Relaxed surfaces of BiIn2O3F3 (Pnma)

Miller indices refer to the conventional cell with roughly a = 11.7 Å, b = 7.9 Å, c = 5.7 Å. A slab's termination, or an adsorbate's site, needn't be the most stable one. Unless it was free, the lattice is the bulk crystal's, which may come from another functional.

A (101) slab (12 Bi, 36 F, 24 In and 36 O atoms), relaxed in r2SCAN+rVV10:
108
Lattice="7.8141 0 0 0 13.2476 0 0 0 29.3044" pbc="T T F"
Bi 1.954 9.34 7.487
O 5.861 1.355 7.78
Bi 5.861 3.69 7.769
F 4.5 5.746 7.987
F 7.221 5.746 7.987
O 3.914 9.014 8.308
O 7.807 9.014 8.308
O 3.926 3.068 8.617
O 7.795 3.068 8.617
F 1.954 7.208 8.569
F 1.954 0.715 8.791
In 4.114 0.975 8.849
In 7.607 0.975 8.849
O 1.954 10.733 9.045
F 4.359 12.179 8.956
F 7.363 12.179 8.956
In 4.053 7.203 9.351
In 7.669 7.203 9.351
In 0.104 10.386 9.99
In 3.803 10.386 9.99
F 5.861 4.115 10.128
O 5.861 7.053 10.375
F 5.861 10.279 10.505
In 0.138 3.573 10.628
In 3.769 3.573 10.628
F 0.597 5.609 10.592
F 3.31 5.609 10.592
O 4.301 1.43 10.89
O 7.42 1.43 10.89
O 0.38 8.555 11.048
O 3.528 8.555 11.048
O 1.954 2.956 11.442
F 0.511 11.577 11.697
F 3.396 11.577 11.697
Bi 1.954 0.87 11.95
Bi 1.954 7.465 12.185
Bi 5.861 8.12 12.208
Bi 5.861 1.357 12.473
F 4.473 3.85 12.615
F 7.248 3.85 12.615
O 5.861 12.496 12.858
O 4.309 6.956 13.317
O 7.412 6.956 13.317
O 0.411 0.797 13.538
O 3.496 0.797 13.538
F 1.954 5.142 13.671
In 4.046 11.932 13.717
In 7.675 11.932 13.717
F 4.458 9.909 13.984
F 7.264 9.909 13.984
O 1.954 8.506 14.077
F 1.954 11.587 14.141
In 4.043 5.083 14.257
In 7.678 5.083 14.257
In 0.136 8.164 15.047
In 3.771 8.164 15.047
F 5.861 1.66 15.163
O 5.861 4.741 15.227
F 0.551 3.339 15.32
F 3.357 3.339 15.32
In 0.139 1.315 15.588
In 3.768 1.315 15.588
F 5.861 8.106 15.634
O 4.318 12.45 15.767
O 7.403 12.45 15.767
O 0.402 6.291 15.987
O 3.505 6.291 15.987
O 1.954 0.751 16.446
F 0.566 9.398 16.69
F 3.341 9.398 16.69
Bi 1.954 11.89 16.832
Bi 1.954 5.127 17.096
Bi 5.861 5.782 17.119
Bi 5.861 12.378 17.354
F 4.418 1.671 17.607
F 7.303 1.671 17.607
O 5.861 10.292 17.862
O 4.287 4.693 18.257
O 7.435 4.693 18.257
O 0.394 11.818 18.414
O 3.513 11.818 18.414
F 4.504 7.639 18.712
F 7.217 7.639 18.712
In 4.045 9.675 18.676
In 7.676 9.675 18.676
F 1.954 2.968 18.799
O 1.954 6.194 18.93
F 1.954 9.132 19.176
In 4.011 2.861 19.314
In 7.71 2.861 19.314
In 0.146 6.045 19.954
In 3.761 6.045 19.954
F 0.452 1.068 20.348
F 3.456 1.068 20.348
O 5.861 2.514 20.259
In 0.207 12.272 20.456
In 3.7 12.272 20.456
F 5.861 12.533 20.513
F 5.861 6.039 20.735
O 0.019 10.18 20.688
O 3.888 10.18 20.688
O 0.007 4.233 20.996
O 3.9 4.233 20.996
F 0.593 7.501 21.317
F 3.314 7.501 21.317
Bi 1.954 9.557 21.535
O 1.954 11.892 21.524
Bi 5.861 3.908 21.817

A (101) slab (12 Bi, 36 F, 24 In and 36 O atoms), relaxed in r2SCAN+rVV10 with the first 45 atoms held:
108
Lattice="7.8141 0 0 0 13.2476 0 0 0 29.0502" pbc="T T F"
O 1.954 0.762 11.509
F 0.55 9.388 11.735
F 3.357 9.388 11.735
Bi 1.954 11.91 11.939
Bi 1.954 5.182 12.171
Bi 5.861 5.853 12.193
Bi 5.861 12.373 12.425
F 4.457 1.647 12.629
F 7.264 1.647 12.629
O 5.861 10.274 12.855
O 4.291 4.713 13.303
O 7.43 4.713 13.303
O 0.384 11.841 13.529
O 3.523 11.841 13.529
F 1.954 2.948 13.721
In 4.047 9.726 13.738
In 7.674 9.726 13.738
F 4.457 7.685 13.938
F 7.264 7.685 13.938
O 1.954 6.26 14.023
F 1.954 9.367 14.18
In 4.047 2.858 14.284
In 7.674 2.858 14.284
In 0.14 5.965 15.02
In 3.767 5.965 15.02
F 5.861 12.704 15.124
O 5.861 2.564 15.281
F 0.55 1.138 15.367
F 3.357 1.138 15.367
F 5.861 5.875 15.583
In 0.14 12.345 15.566
In 3.767 12.345 15.566
O 4.291 10.23 15.776
O 7.43 10.23 15.776
O 0.384 4.111 16.001
O 3.523 4.111 16.001
O 1.954 11.797 16.45
F 0.55 7.176 16.675
F 3.357 7.176 16.675
Bi 1.954 9.698 16.879
Bi 1.954 2.97 17.112
Bi 5.861 3.641 17.134
Bi 5.861 10.161 17.366
F 4.457 12.683 17.57
F 7.264 12.683 17.57
Bi 5.861 7.092 6.83
Bi 1.954 7.218 7.443
Bi 5.861 1.475 7.772
O 5.861 12.397 7.753
F 4.455 3.576 7.907
F 7.266 3.576 7.907
O 4.062 6.877 8.226
O 7.659 6.877 8.226
F 1.954 5.138 8.526
O 3.928 0.873 8.617
O 7.793 0.873 8.617
F 1.954 11.73 8.647
In 4.1 12.02 8.806
In 7.621 12.02 8.806
F 4.306 9.957 8.971
F 7.415 9.957 8.971
O 1.954 8.439 9.085
In 4.052 4.969 9.32
In 7.669 4.969 9.32
F 5.861 1.912 10.128
In 0.106 8.209 10.07
In 3.801 8.209 10.07
O 5.861 4.833 10.31
F 0.612 3.377 10.528
F 3.295 3.377 10.528
F 5.861 8.08 10.47
In 0.139 1.34 10.654
In 3.768 1.34 10.654
O 4.278 12.448 10.839
O 7.444 12.448 10.839
O 0.394 6.319 10.932
O 3.513 6.319 10.932
O 5.861 8.081 17.832
O 4.228 2.553 18.261
O 7.493 2.553 18.261
O 0.374 9.637 18.415
O 3.533 9.637 18.415
F 1.954 0.594 18.471
F 4.507 5.481 18.616
F 7.214 5.481 18.616
In 4.051 7.491 18.696
In 7.67 7.491 18.696
O 1.954 4.228 18.776
F 1.954 7.043 19.151
In 4.011 0.667 19.294
In 7.711 0.667 19.294
In 0.171 3.887 19.895
In 3.736 3.887 19.895
O 5.861 0.582 20.086
F 0.463 12.131 20.332
F 3.444 12.131 20.332
F 5.861 3.798 20.378
F 5.861 10.332 20.393
In 0.2 10.11 20.472
In 3.707 10.11 20.472
O 1.235 2.065 20.637
O 2.672 2.065 20.637
O 0.011 8.018 20.697
O 3.896 8.018 20.697
F 0.58 5.342 21.247
F 3.327 5.342 21.247
Bi 1.954 7.404 21.547
O 1.954 9.704 21.517

A (201) slab (12 Bi, 36 F, 24 In and 36 O atoms), relaxed in r2SCAN+rVV10:
108
Lattice="7.8141 0 0 0 16.2299 0 0 0 26.6313" pbc="T T F"
O 1.954 15.191 7.121
O 5.861 3.384 7.2
F 4.3 0.707 7.621
F 7.421 0.707 7.621
Bi 5.861 5.623 7.895
F 1.954 2.482 8.027
F 5.861 14.646 8.023
In 4.111 2.708 8.101
In 7.61 2.708 8.101
In 0.227 14.945 8.091
In 3.68 14.945 8.091
O 3.945 4.773 8.532
O 7.777 4.773 8.532
F 4.487 7.576 8.675
F 7.234 7.576 8.675
O 0.261 12.977 8.711
O 3.646 12.977 8.711
Bi 1.954 11.697 9.066
Bi 5.861 12.165 9.559
F 1.954 8.857 9.917
O 4.382 10.645 10.108
O 7.339 10.645 10.108
F 0.531 15.668 10.065
F 3.376 15.668 10.065
O 4.297 2.522 10.187
O 7.424 2.522 10.187
F 5.861 5.286 10.321
In 4.051 8.539 10.421
In 7.671 8.539 10.421
In 0.128 4.645 10.609
In 3.779 4.645 10.609
Bi 1.954 1.682 11.015
F 0.572 6.598 11.136
F 3.335 6.598 11.136
O 1.954 3.825 11.181
O 1.954 11.896 11.206
O 5.861 8.004 11.339
O 5.861 16.037 11.364
F 4.524 13.237 11.535
F 7.197 13.237 11.535
Bi 5.861 1.947 11.648
In 4.046 15.251 12.036
In 7.675 15.251 12.036
In 0.163 11.25 12.089
In 3.744 11.25 12.089
F 1.954 14.751 12.316
O 0.41 1.106 12.513
O 3.497 1.106 12.513
O 0.392 9.213 12.455
O 3.515 9.213 12.455
F 4.46 4.248 12.611
F 7.261 4.248 12.611
F 5.861 11.089 12.637
Bi 1.954 7.785 13.212
Bi 5.861 8.445 13.419
F 1.954 5.141 13.994
F 0.553 11.981 14.02
F 3.354 11.981 14.02
O 4.317 15.124 14.118
O 7.404 15.124 14.118
O 4.299 7.017 14.177
O 7.422 7.017 14.177
F 5.861 1.479 14.316
In 4.07 4.98 14.543
In 7.651 4.98 14.543
In 0.139 0.979 14.596
In 3.768 0.979 14.596
Bi 1.954 14.283 14.984
F 0.617 2.993 15.096
F 3.29 2.993 15.096
O 1.954 0.193 15.267
O 1.954 8.226 15.292
O 5.861 4.334 15.426
F 4.479 9.632 15.496
F 7.242 9.632 15.496
O 5.861 12.405 15.45
Bi 5.861 14.548 15.616
In 4.035 11.585 16.023
In 7.686 11.585 16.023
In 0.143 7.691 16.21
In 3.764 7.691 16.21
F 1.954 10.944 16.31
O 0.39 13.708 16.444
O 3.517 13.708 16.444
O 0.475 5.585 16.523
O 3.432 5.585 16.523
F 4.438 0.562 16.566
F 7.283 0.562 16.566
F 5.861 7.373 16.714
Bi 1.954 4.065 17.072
Bi 5.861 4.533 17.565
O 4.168 3.253 17.921
O 7.554 3.253 17.921
F 0.58 8.654 17.956
F 3.327 8.654 17.956
O 0.038 11.456 18.1
O 3.87 11.456 18.1
In 4.134 1.285 18.541
In 7.587 1.285 18.541
In 0.204 13.522 18.53
In 3.703 13.522 18.53
F 1.954 1.584 18.609
F 5.861 13.748 18.604
Bi 1.954 10.607 18.736
F 0.393 15.523 19.011
F 3.514 15.523 19.011
O 1.954 12.846 19.431
O 5.861 1.039 19.51
